Relaxed structures: I4/mcm Nb5Si3(100) on Fm-3m CaTe(100)

2 cells of Nb5Si3(100) on 5 of CaTe(100), with [001] along [01-3]; the film is strained by +0.2% and −0.5% in the plane and +0.2% along its normal. The learned potential PET-MAD placed the film on the substrate, for up to three pairs of terminations. DFT then relaxed up to 6 Å on each side of the interface, with the rest of the substrate held and the rest of the film rigid, and the same atoms of each slab alone.

The interface (30 Ca, 60 Nb, 36 Si and 30 Te atoms), relaxed in r2SCAN+rVV10:
156
Lattice="4.497 8.994 0 -8.994 4.497 0 0 0 46.08" pbc="T T F"
Te -8.991 4.496 6.913
Te -4.494 4.496 6.913
Te 0.003 4.496 6.913
Te -4.494 8.993 6.913
Te 0.003 8.993 6.913
Ca -2.244 2.248 7.077
Ca -6.741 6.745 7.077
Ca -2.244 6.745 7.077
Ca 2.253 6.745 7.077
Ca -2.244 11.242 7.077
Ca -8.987 4.5 10.118
Ca -4.49 4.5 10.118
Ca 0.007 4.5 10.118
Ca -4.49 8.997 10.118
Ca 0.007 8.997 10.118
Te -2.246 2.25 10.17
Te -6.743 6.747 10.17
Te -2.246 6.747 10.17
Te 2.251 6.747 10.17
Te -2.246 11.244 10.17
Te 0 0 13.323
Ca -2.248 2.248 13.323
Te -4.497 4.497 13.323
Te 0 4.497 13.323
Ca -6.745 6.745 13.323
Ca -2.248 6.745 13.323
Ca 2.248 6.745 13.323
Te -4.497 8.994 13.323
Te 0 8.994 13.323
Ca -2.248 11.242 13.323
Ca 0 0 16.503
Te -2.248 2.248 16.503
Ca -4.497 4.497 16.503
Ca 0 4.497 16.503
Te -6.745 6.745 16.503
Te -2.248 6.745 16.503
Te 2.248 6.745 16.503
Ca -4.497 8.994 16.503
Ca 0 8.994 16.503
Te -2.248 11.242 16.503
Ca 2.261 6.739 19.539
Ca -2.263 11.249 19.539
Te -0.009 0.028 19.706
Ca -2.245 2.25 19.717
Te -4.475 4.5 19.728
Te -0.025 4.495 19.729
Ca -6.747 6.746 19.714
Ca -2.255 6.745 19.717
Te -4.491 8.967 19.706
Te -0.002 8.995 19.684
Te 2.201 6.826 22.52
Te -2.207 11.164 22.52
Te -6.748 6.747 22.942
Ca -0.003 8.995 22.905
Ca -4.631 4.392 22.969
Ca 0.128 4.604 22.97
Ca -4.526 9.235 23.017
Ca -4.474 13.253 23.016
Te -2.197 2.364 23.169
Te -2.307 6.632 23.17
Nb -0.201 2.139 25.225
Nb -4.306 6.857 25.224
Nb 1.927 6.716 25.305
Nb -1.937 11.275 25.304
Si -7.837 4.484 25.805
Si -5.664 9.01 25.805
Si -4.502 11.244 25.804
Nb -3.391 2.193 25.923
Nb -2.253 4.499 25.866
Nb -1.115 6.804 25.923
Si -6.751 6.747 25.985
Nb -0.005 8.996 26.134
Nb 0.805 4.385 26.633
Nb -5.312 4.613 26.633
Nb 3.12 8.869 26.688
Nb -3.13 9.122 26.687
Si -1.346 2.654 27.532
Si -3.161 6.344 27.532
Si 0.905 7.074 27.647
Si -0.915 10.918 27.646
Nb -8.016 5.941 28.113
Nb -5.485 7.553 28.113
Nb -5.74 10.458 28.081
Nb -3.265 12.03 28.081
Nb -3.487 3.726 28.717
Nb -1.02 5.272 28.718
Nb -1.248 8.206 28.747
Nb 1.238 9.786 28.747
Si 1.323 4.124 29.252
Si -5.831 4.874 29.252
Si 3.563 8.585 29.269
Si -3.574 9.406 29.269
Nb -0.849 2.395 30.148
Nb -3.659 6.603 30.148
Nb 1.401 6.887 30.186
Nb -1.411 11.104 30.186
Si -3.377 2.252 30.933
Nb -7.875 4.498 30.933
Si -2.254 4.499 30.932
Nb -6.751 6.747 30.934
Si -1.129 6.749 30.933
Nb -5.626 8.995 30.933
Si -0.006 8.996 30.932
Nb -4.503 11.244 30.934
Nb -4.784 4.358 31.7
Nb 0.274 4.64 31.699
Nb -2.536 8.855 31.7
Nb 2.523 9.137 31.699
Si 0.202 1.862 32.588
Si 2.45 6.359 32.588
Si -4.709 7.131 32.587
Si -2.461 11.628 32.587
Nb -2.127 3.029 33.135
Nb -2.38 5.967 33.134
Nb 0.122 7.526 33.135
Nb -0.131 10.463 33.134
Nb -6.624 5.276 33.757
Nb -6.878 8.215 33.757
Nb -4.376 9.773 33.757
Nb -4.63 12.712 33.757
Si -4.294 4.112 34.279
Si -0.214 4.883 34.279
Si -2.045 8.609 34.279
Si 2.034 9.38 34.279
Nb -0.303 2.119 35.169
Nb 1.946 6.616 35.169
Nb -4.203 6.878 35.171
Nb -1.954 11.375 35.171
Nb -3.378 2.251 35.922
Nb -2.255 4.499 35.922
Nb -1.129 6.748 35.922
Nb -0.007 8.996 35.922
Si -7.875 4.497 35.984
Si -6.749 6.747 35.984
Si -5.626 8.995 35.984
Si -4.5 11.244 35.984
Nb 0.799 4.377 36.662
Nb -5.305 4.619 36.661
Nb 3.047 8.874 36.662
Nb -3.056 9.116 36.661
Si -1.392 2.664 37.631
Si -3.109 6.335 37.639
Si 0.857 7.161 37.631
Si -0.86 10.832 37.639
Nb -8.068 6 38.173
Nb -5.433 7.493 38.172
Nb -5.819 10.497 38.173
Nb -3.184 11.99 38.172
Nb -3.631 3.794 38.598
Nb -0.866 5.214 38.599
Nb -1.382 8.291 38.598
Nb 1.383 9.711 38.599
Si 1.428 4.064 39.201
Si -5.931 4.935 39.2
Si 3.676 8.561 39.201
Si -3.682 9.432 39.2

The strained slab of I4/mcm Nb5Si3(100) alone (60 Nb and 36 Si atoms), relaxed in r2SCAN+rVV10:
96
Lattice="4.497 8.994 0 -8.994 4.497 0 0 0 26.88" pbc="T T F"
Nb -0.372 2.154 6.485
Nb 1.877 6.651 6.485
Nb -4.141 6.849 6.485
Nb -1.892 11.346 6.485
Si -7.877 4.502 6.937
Si -6.753 6.75 6.937
Si -5.629 8.999 6.937
Si -4.505 11.248 6.937
Nb -3.38 2.254 7.192
Nb -2.256 4.502 7.192
Nb -1.132 6.751 7.192
Nb -0.007 8.999 7.192
Nb 0.844 4.357 7.826
Nb -5.356 4.647 7.826
Nb 3.092 8.854 7.826
Nb -3.107 9.144 7.826
Si -1.332 2.635 8.791
Si -3.18 6.37 8.791
Si 0.917 7.132 8.791
Si -0.932 10.867 8.791
Nb -7.992 5.964 9.224
Nb -5.515 7.537 9.224
Nb -5.743 10.461 9.224
Nb -3.267 12.034 9.224
Nb -3.494 3.716 9.916
Nb -1.019 5.289 9.916
Nb -1.245 8.213 9.916
Nb 1.23 9.786 9.916
Si 1.322 4.118 10.417
Si -5.835 4.886 10.417
Si 3.571 8.615 10.417
Si -3.586 9.383 10.417
Nb -0.842 2.389 11.344
Nb -3.67 6.614 11.343
Nb 1.406 6.886 11.344
Nb -1.422 11.111 11.343
Si -3.38 2.255 12.1
Nb -7.877 4.501 12.1
Si -2.257 4.502 12.099
Nb -6.754 6.75 12.101
Si -1.131 6.752 12.1
Nb -5.629 8.998 12.1
Si -0.008 8.999 12.099
Nb -4.505 11.247 12.101
Nb -4.787 4.361 12.867
Nb 0.272 4.643 12.866
Nb -2.538 8.858 12.867
Nb 2.52 9.14 12.866
Si 0.199 1.865 13.755
Si 2.448 6.362 13.755
Si -4.712 7.135 13.754
Si -2.463 11.632 13.754
Nb -2.129 3.032 14.302
Nb -2.382 5.97 14.301
Nb 0.119 7.529 14.302
Nb -0.134 10.467 14.301
Nb -6.627 5.279 14.924
Nb -6.881 8.218 14.924
Nb -4.378 9.776 14.924
Nb -4.632 12.715 14.924
Si -4.296 4.115 15.446
Si -0.216 4.886 15.446
Si -2.048 8.612 15.446
Si 2.032 9.383 15.446
Nb -0.305 2.122 16.336
Nb 1.943 6.619 16.336
Nb -4.205 6.881 16.338
Nb -1.957 11.378 16.338
Nb -3.38 2.254 17.089
Nb -2.258 4.503 17.089
Nb -1.132 6.751 17.089
Nb -0.009 8.999 17.089
Si -7.878 4.501 17.151
Si -6.751 6.75 17.151
Si -5.629 8.998 17.151
Si -4.503 11.247 17.151
Nb 0.796 4.38 17.828
Nb -5.307 4.622 17.828
Nb 3.045 8.877 17.828
Nb -3.059 9.119 17.828
Si -1.394 2.667 18.798
Si -3.111 6.338 18.806
Si 0.854 7.164 18.798
Si -0.863 10.835 18.806
Nb -8.07 6.003 19.339
Nb -5.435 7.496 19.338
Nb -5.822 10.5 19.339
Nb -3.187 11.993 19.338
Nb -3.633 3.797 19.765
Nb -0.868 5.218 19.766
Nb -1.385 8.294 19.765
Nb 1.38 9.714 19.766
Si 1.425 4.067 20.367
Si -5.933 4.938 20.367
Si 3.674 8.564 20.367
Si -3.684 9.435 20.367

The interface (30 Ca, 60 Nb, 36 Si and 30 Te atoms), relaxed in r2SCAN+rVV10:
156
Lattice="4.497 8.994 0 -8.994 4.497 0 0 0 46.08" pbc="T T F"
Te -8.991 4.496 6.713
Te -4.494 4.496 6.713
Te 0.003 4.496 6.713
Te -4.494 8.993 6.713
Te 0.003 8.993 6.713
Ca -2.244 2.248 6.878
Ca -6.741 6.745 6.878
Ca -2.244 6.745 6.878
Ca 2.253 6.745 6.878
Ca -2.244 11.242 6.878
Ca -8.987 4.5 9.919
Ca -4.49 4.5 9.919
Ca 0.007 4.5 9.919
Ca -4.49 8.997 9.919
Ca 0.007 8.997 9.919
Te -2.246 2.25 9.97
Te -6.743 6.747 9.97
Te -2.246 6.747 9.97
Te 2.251 6.747 9.97
Te -2.246 11.244 9.97
Te 0 0 13.124
Ca -2.248 2.248 13.124
Te -4.497 4.497 13.124
Te 0 4.497 13.124
Ca -6.745 6.745 13.124
Ca -2.248 6.745 13.124
Ca 2.248 6.745 13.124
Te -4.497 8.994 13.124
Te 0 8.994 13.124
Ca -2.248 11.242 13.124
Ca 0 0 16.304
Te -2.248 2.248 16.304
Ca -4.497 4.497 16.304
Ca 0 4.497 16.304
Te -6.745 6.745 16.304
Te -2.248 6.745 16.304
Te 2.248 6.745 16.304
Ca -4.497 8.994 16.304
Ca 0 8.994 16.304
Te -2.248 11.242 16.304
Te -0.013 0.007 19.415
Ca -6.747 6.747 19.433
Ca 2.198 6.732 19.416
Te -4.491 8.991 19.425
Ca -2.205 11.258 19.422
Ca -2.313 2.269 19.468
Ca -2.193 6.73 19.47
Te -0.003 8.996 19.524
Te 0.013 4.45 19.566
Te -4.517 4.546 19.571
Ca -4.248 9.017 22.473
Ca 4.235 8.973 22.45
Te -2.388 2.222 22.599
Te 2.27 6.574 22.557
Te -2.118 6.778 22.595
Te -2.287 11.425 22.572
Te -6.76 6.747 22.77
Ca -0.118 4.446 22.98
Ca -4.392 4.563 23.005
Ca -0.009 9 23.408
Nb -5.825 10.519 25.194
Nb -3.249 12.006 25.197
Nb -7.983 5.973 25.253
Nb -5.594 7.561 25.261
Si -1.207 2.625 25.797
Si -3.371 6.417 25.79
Si 0.969 7.088 25.858
Si -1.05 10.944 25.859
Nb 3.094 8.894 26.523
Nb -3.181 9.136 26.523
Nb 0.8 4.386 26.604
Nb -5.382 4.655 26.606
Nb -3.384 2.269 27.311
Nb -2.291 4.521 27.299
Nb -1.198 6.772 27.314
Nb -0.042 9.016 27.312
Si -7.899 4.501 27.372
Si -6.79 6.768 27.384
Si -5.679 9.036 27.375
Si -4.539 11.265 27.352
Nb -0.277 2.093 28.221
Nb 1.972 6.63 28.222
Nb -4.306 6.946 28.217
Nb -2.057 11.404 28.222
Si -4.313 4.126 29.006
Si -0.268 4.913 29.007
Si -2.077 8.63 28.987
Si 1.993 9.405 28.987
Nb -6.649 5.295 29.579
Nb -6.927 8.24 29.58
Nb -4.407 9.795 29.56
Nb -4.671 12.736 29.56
Nb -2.169 3.053 30.183
Nb -2.412 5.987 30.183
Nb 0.075 7.556 30.178
Nb -0.159 10.479 30.177
Si 0.164 1.884 30.745
Si 2.413 6.381 30.745
Si -4.745 7.154 30.743
Si -2.497 11.651 30.743
Nb -4.821 4.38 31.631
Nb 0.239 4.66 31.633
Nb -2.572 8.877 31.631
Nb 2.487 9.157 31.633
Si -3.415 2.272 32.399
Nb -7.912 4.52 32.4
Si -2.29 4.522 32.399
Nb -6.787 6.768 32.399
Si -1.166 6.769 32.399
Nb -5.664 9.017 32.4
Si -0.041 9.019 32.399
Nb -4.539 11.265 32.399
Nb -0.886 2.413 33.166
Nb -3.697 6.628 33.167
Nb 1.362 6.91 33.166
Nb -1.448 11.125 33.167
Si 1.289 4.132 34.054
Si -5.87 4.904 34.054
Si 3.538 8.629 34.054
Si -3.622 9.401 34.054
Nb -3.538 3.741 34.611
Nb -1.039 5.303 34.609
Nb -1.29 8.238 34.611
Nb 1.209 9.8 34.609
Nb -8.048 5.994 35.201
Nb -5.523 7.544 35.202
Nb -5.799 10.491 35.201
Nb -3.275 12.041 35.202
Si -1.373 2.657 35.797
Si -3.205 6.384 35.798
Si 0.876 7.154 35.797
Si -0.956 10.881 35.798
Nb 0.828 4.371 36.58
Nb -5.406 4.676 36.58
Nb 3.076 8.868 36.58
Nb -3.157 9.173 36.58
Si -7.909 4.523 37.359
Si -6.787 6.771 37.356
Si -5.661 9.02 37.359
Si -4.538 11.268 37.356
Nb -3.413 2.273 37.47
Nb -2.288 4.519 37.468
Nb -1.165 6.77 37.47
Nb -0.039 9.017 37.468
Nb -0.294 2.119 38.238
Nb 1.954 6.617 38.238
Nb -4.283 6.925 38.236
Nb -2.034 11.421 38.236
Si -4.457 4.198 39.008
Si -0.125 4.844 39.011
Si -2.208 8.695 39.008
Si 2.123 9.341 39.011
Nb -6.703 5.324 39.45
Nb -6.87 8.214 39.451
Nb -4.454 9.821 39.45
Nb -4.621 12.711 39.451

The strained slab of I4/mcm Nb5Si3(100) alone (60 Nb and 36 Si atoms), relaxed in r2SCAN+rVV10:
96
Lattice="4.497 8.994 0 -8.994 4.497 0 0 0 28" pbc="T T F"
Nb -8.032 5.979 6.926
Nb -5.554 7.551 6.926
Nb -5.783 10.476 6.926
Nb -3.305 12.048 6.926
Si -1.267 2.597 7.394
Si -3.324 6.436 7.393
Si 0.982 7.094 7.394
Si -1.076 10.933 7.393
Nb 0.807 4.371 8.138
Nb -5.399 4.662 8.138
Nb 3.055 8.868 8.138
Nb -3.15 9.159 8.138
Nb -3.42 2.268 8.916
Nb -2.296 4.517 8.916
Nb -1.171 6.765 8.916
Nb -0.047 9.014 8.916
Si -7.917 4.516 9.01
Si -6.793 6.765 9.009
Si -5.669 9.013 9.01
Si -4.544 11.262 9.009
Nb -0.289 2.108 9.811
Nb 1.959 6.605 9.811
Nb -4.303 6.925 9.81
Nb -2.054 11.422 9.81
Si -4.337 4.132 10.588
Si -0.254 4.901 10.588
Si -2.089 8.629 10.588
Si 1.994 9.398 10.588
Nb -6.656 5.291 11.182
Nb -6.93 8.238 11.182
Nb -4.407 9.788 11.182
Nb -4.682 12.735 11.182
Nb -2.18 3.054 11.775
Nb -2.411 5.979 11.774
Nb 0.068 7.551 11.775
Nb -0.163 10.476 11.774
Si 0.159 1.88 12.346
Si 2.407 6.377 12.346
Si -4.751 7.151 12.344
Si -2.502 11.648 12.344
Nb -4.826 4.376 13.232
Nb 0.233 4.656 13.234
Nb -2.578 8.873 13.232
Nb 2.482 9.153 13.234
Si -3.42 2.268 14
Nb -7.918 4.516 14.001
Si -2.295 4.518 14
Nb -6.793 6.764 14
Si -1.172 6.765 14
Nb -5.669 9.013 14.001
Si -0.047 9.015 14
Nb -4.544 11.261 14
Nb -0.892 2.409 14.767
Nb -3.702 6.624 14.768
Nb 1.357 6.906 14.767
Nb -1.454 11.121 14.768
Si 1.284 4.128 15.655
Si -5.876 4.901 15.655
Si 3.532 8.625 15.655
Si -3.627 9.398 15.655
Nb -3.544 3.737 16.212
Nb -1.045 5.3 16.21
Nb -1.295 8.234 16.212
Nb 1.204 9.797 16.21
Nb -8.053 5.99 16.802
Nb -5.529 7.54 16.803
Nb -5.805 10.487 16.802
Nb -3.28 12.037 16.803
Si -1.378 2.654 17.398
Si -3.21 6.38 17.399
Si 0.87 7.151 17.398
Si -0.962 10.877 17.399
Nb 0.822 4.367 18.181
Nb -5.412 4.673 18.181
Nb 3.071 8.864 18.181
Nb -3.163 9.17 18.181
Si -7.915 4.519 18.96
Si -6.792 6.768 18.957
Si -5.666 9.016 18.96
Si -4.543 11.264 18.957
Nb -3.419 2.269 19.071
Nb -2.293 4.516 19.069
Nb -1.171 6.766 19.071
Nb -0.045 9.013 19.069
Nb -0.3 2.116 19.839
Nb 1.949 6.613 19.839
Nb -4.288 6.921 19.837
Nb -2.04 11.418 19.837
Si -4.462 4.194 20.609
Si -0.131 4.84 20.612
Si -2.214 8.691 20.609
Si 2.118 9.337 20.612
Nb -6.708 5.321 21.051
Nb -6.875 8.21 21.052
Nb -4.46 9.818 21.051
Nb -4.627 12.707 21.052

The interface (30 Ca, 60 Nb, 36 Si and 30 Te atoms), relaxed in r2SCAN+rVV10:
156
Lattice="4.497 8.994 0 -8.994 4.497 0 0 0 46.08" pbc="T T F"
Te -8.991 4.496 6.95
Te -4.494 4.496 6.95
Te 0.003 4.496 6.95
Te -4.494 8.993 6.95
Te 0.003 8.993 6.95
Ca -2.244 2.248 7.115
Ca -6.741 6.745 7.115
Ca -2.244 6.745 7.115
Ca 2.253 6.745 7.115
Ca -2.244 11.242 7.115
Te -2.246 2.25 10.207
Ca -8.987 4.5 10.156
Ca -4.49 4.5 10.156
Ca 0.007 4.5 10.156
Te -6.743 6.747 10.207
Te -2.246 6.747 10.207
Te 2.251 6.747 10.207
Ca -4.49 8.997 10.156
Ca 0.007 8.997 10.156
Te -2.246 11.244 10.207
Te 0 0 13.361
Ca -2.248 2.248 13.361
Te -4.497 4.497 13.361
Te 0 4.497 13.361
Ca -6.745 6.745 13.361
Ca -2.248 6.745 13.361
Ca 2.248 6.745 13.361
Te -4.497 8.994 13.361
Te 0 8.994 13.361
Ca -2.248 11.242 13.361
Ca 0 0 16.541
Te -2.248 2.248 16.541
Ca -4.497 4.497 16.541
Ca 0 4.497 16.541
Te -6.745 6.745 16.541
Te -2.248 6.745 16.541
Te 2.248 6.745 16.541
Ca -4.497 8.994 16.541
Ca 0 8.994 16.541
Te -2.248 11.242 16.541
Ca -2.232 6.774 19.6
Ca -2.268 11.22 19.602
Ca -2.243 2.243 19.707
Te -4.499 4.5 19.707
Ca -6.756 6.76 19.708
Te -4.536 8.997 19.738
Te 0.037 8.998 19.739
Te -0.01 0.004 19.764
Te 0.003 4.501 19.763
Ca 2.247 6.748 19.772
Te -2.359 6.781 22.612
Te -2.138 11.222 22.615
Ca -4.503 4.511 22.875
Te -2.122 2.158 22.969
Ca -0.17 4.635 23.009
Te -6.881 6.858 22.95
Ca 0.03 8.97 23.049
Ca -4.323 13.371 23.003
Ca -4.531 9.027 23.051
Te 2.252 6.755 23.193
Si -1.334 7.22 25.212
Si -3.15 10.768 25.21
Si -3.832 2.55 25.285
Si -5.149 6.44 25.296
Nb -1.285 1.54 25.804
Nb 1.312 2.964 25.801
Nb 0.935 6.026 25.84
Nb 3.58 7.476 25.841
Nb -5.769 3.834 26.345
Nb -3.194 5.181 26.349
Nb -3.512 8.256 26.344
Nb -0.968 9.735 26.343
Si -0.812 4.119 26.848
Si -8.155 4.88 26.849
Si 1.393 8.612 26.859
Si -5.869 9.387 26.858
Nb -3.043 2.394 27.76
Nb -5.926 6.611 27.77
Nb -0.824 6.857 27.818
Nb -3.65 11.143 27.814
Si -4.485 4.502 28.519
Si -3.365 6.742 28.504
Si -2.237 9 28.517
Si -1.108 11.257 28.499
Nb 0.013 2.253 28.567
Nb 1.141 4.5 28.573
Nb 2.26 6.751 28.553
Nb 3.38 9.002 28.572
Nb -7.024 4.369 29.322
Nb -1.945 4.634 29.321
Nb -4.763 8.862 29.3
Nb 0.29 9.139 29.299
Si -2.038 1.871 30.199
Si 0.223 6.372 30.209
Si -6.933 7.134 30.202
Si -4.697 11.626 30.208
Nb -4.358 3.034 30.733
Nb -4.612 5.971 30.732
Nb -2.11 7.531 30.733
Nb -2.363 10.468 30.732
Nb 0.138 0.783 31.355
Nb -0.116 3.723 31.355
Nb 2.386 5.28 31.355
Nb 2.133 8.22 31.355
Si -6.528 4.116 31.903
Si -2.443 4.889 31.901
Si -4.279 8.613 31.903
Si -0.195 9.386 31.901
Nb -2.519 2.114 32.789
Nb -0.27 6.611 32.789
Nb -6.453 6.892 32.79
Nb -4.205 11.389 32.79
Si 0.012 2.257 33.557
Nb -4.486 4.503 33.557
Si 1.135 4.504 33.556
Nb -3.362 6.752 33.558
Si 2.261 6.754 33.557
Nb -2.237 8.999 33.557
Si 3.384 9.001 33.556
Nb -1.113 11.248 33.558
Nb -1.395 4.363 34.324
Nb -7.579 4.644 34.324
Nb 0.854 8.86 34.324
Nb -5.33 9.141 34.324
Si -3.577 2.64 35.22
Si -5.395 6.359 35.221
Si -1.329 7.137 35.22
Si -3.146 10.856 35.221
Nb -1.237 1.475 35.733
Nb 1.265 3.036 35.731
Nb 1.011 5.972 35.733
Nb 3.514 7.533 35.731
Nb -5.722 3.717 36.424
Nb -3.247 5.29 36.423
Nb -3.473 8.214 36.424
Nb -0.998 9.787 36.423
Si -0.899 4.116 36.868
Si -8.066 4.892 36.869
Si 1.35 8.613 36.868
Si -5.817 9.389 36.869
Nb -3.084 2.4 37.807
Nb -5.878 6.609 37.81
Nb -0.835 6.897 37.807
Nb -3.629 11.106 37.81
Nb 0.016 2.258 38.503
Nb 1.139 4.505 38.502
Nb 2.264 6.755 38.503
Nb 3.388 9.002 38.502
Si -4.483 4.503 38.725
Si -3.356 6.753 38.725
Si -2.235 9 38.725
Si -1.108 11.25 38.725
Nb -7.121 4.418 39.153
Nb -1.845 4.589 39.152
Nb -4.872 8.915 39.153
Nb 0.403 9.086 39.152

The strained slab of I4/mcm Nb5Si3(100) alone (60 Nb and 36 Si atoms), relaxed in r2SCAN+rVV10:
96
Lattice="4.497 8.994 0 -8.994 4.497 0 0 0 26.88" pbc="T T F"
Si -3.669 2.688 6.448
Si -5.303 6.315 6.446
Si -1.421 7.185 6.448
Si -3.053 10.813 6.446
Nb -1.366 1.536 7.122
Nb 1.387 2.971 7.122
Nb 0.882 6.034 7.122
Nb 3.636 7.468 7.122
Nb -5.781 3.744 7.478
Nb -3.192 5.261 7.477
Nb -3.532 8.241 7.479
Nb -0.944 9.757 7.478
Si -0.849 4.089 8.09
Si -8.124 4.916 8.095
Si 1.399 8.586 8.09
Si -5.876 9.413 8.095
Nb -3.033 2.37 9.014
Nb -5.94 6.634 9.014
Nb -0.785 6.867 9.014
Nb -3.691 11.131 9.014
Si -4.486 4.502 9.692
Si -3.362 6.751 9.692
Si -2.238 8.999 9.692
Si -1.114 11.248 9.692
Nb 0.01 2.255 9.803
Nb 1.134 4.502 9.803
Nb 2.258 6.752 9.803
Nb 3.382 8.999 9.803
Nb -7.006 4.356 10.535
Nb -1.967 4.647 10.534
Nb -4.757 8.853 10.536
Nb 0.282 9.144 10.534
Si -2.035 1.871 11.431
Si 0.213 6.368 11.431
Si -6.938 7.133 11.431
Si -4.69 11.63 11.431
Nb -4.36 3.034 11.953
Nb -4.613 5.971 11.952
Nb -2.111 7.531 11.953
Nb -2.364 10.468 11.952
Nb 0.137 0.783 12.574
Nb -0.117 3.723 12.575
Nb 2.385 5.28 12.574
Nb 2.131 8.22 12.575
Si -6.529 4.115 13.122
Si -2.445 4.889 13.121
Si -4.281 8.612 13.122
Si -0.196 9.386 13.121
Nb -2.52 2.114 14.009
Nb -0.272 6.611 14.009
Nb -6.455 6.891 14.01
Nb -4.206 11.388 14.01
Si 0.011 2.256 14.777
Nb -4.487 4.502 14.777
Si 1.134 4.504 14.776
Nb -3.363 6.751 14.777
Si 2.259 6.753 14.777
Nb -2.238 8.999 14.777
Si 3.383 9.001 14.776
Nb -1.115 11.248 14.777
Nb -1.396 4.363 15.544
Nb -7.58 4.644 15.543
Nb 0.852 8.86 15.544
Nb -5.331 9.141 15.543
Si -3.579 2.64 16.439
Si -5.396 6.359 16.441
Si -1.33 7.137 16.439
Si -3.148 10.856 16.441
Nb -1.239 1.475 16.952
Nb 1.264 3.036 16.951
Nb 1.01 5.972 16.952
Nb 3.513 7.533 16.951
Nb -5.723 3.717 17.643
Nb -3.248 5.29 17.643
Nb -3.474 8.214 17.643
Nb -0.999 9.787 17.643
Si -0.9 4.116 18.088
Si -8.067 4.892 18.089
Si 1.348 8.613 18.088
Si -5.818 9.389 18.089
Nb -3.085 2.4 19.027
Nb -5.879 6.609 19.029
Nb -0.837 6.897 19.027
Nb -3.63 11.106 19.029
Nb 0.014 2.258 19.723
Nb 1.138 4.505 19.722
Nb 2.263 6.755 19.723
Nb 3.386 9.002 19.722
Si -4.484 4.503 19.945
Si -3.357 6.753 19.945
Si -2.236 9 19.945
Si -1.109 11.25 19.945
Nb -7.122 4.418 20.373
Nb -1.847 4.589 20.371
Nb -4.874 8.915 20.373
Nb 0.402 9.086 20.371
